Relaxed structures: Fm-3m Pd(111) on C2/c Ta2O5(100)

4 cells of Pd(111) on 1 of Ta2O5(100), with [1-21] along [010]; the film is strained by +1.4% and +0.0% in the plane and −0.4% along its normal. The learned potential PET-MAD placed the film on the substrate, for up to three pairs of terminations. DFT then relaxed up to 6 Å on each side of the interface, with the rest of the substrate held and the rest of the film rigid, and the same atoms of each slab alone.

The strained slab of Fm-3m Pd(111) alone (Pd24), relaxed in r2SCAN+rVV10:
24
Lattice="4.8378 0 0 0 5.5109 0 0 0 25.6" pbc="T T F"
Pd 2.456 1.233 7.245
Pd 0.036 2.611 7.245
Pd 2.453 3.988 7.243
Pd 0.035 5.365 7.245
Pd 4.05 1.236 9.485
Pd 1.631 2.612 9.485
Pd 4.047 3.992 9.486
Pd 1.627 5.368 9.485
Pd 0.807 1.24 11.694
Pd 3.226 2.616 11.695
Pd 0.807 3.992 11.694
Pd 3.226 5.371 11.694
Pd 2.405 1.236 13.905
Pd 4.824 2.614 13.905
Pd 2.405 3.992 13.905
Pd 4.824 5.369 13.905
Pd 4.012 1.234 16.117
Pd 1.593 2.611 16.117
Pd 4.012 3.989 16.117
Pd 1.593 5.367 16.117
Pd 0.782 1.236 18.357
Pd 3.201 2.614 18.357
Pd 0.782 3.991 18.357
Pd 3.201 5.369 18.357
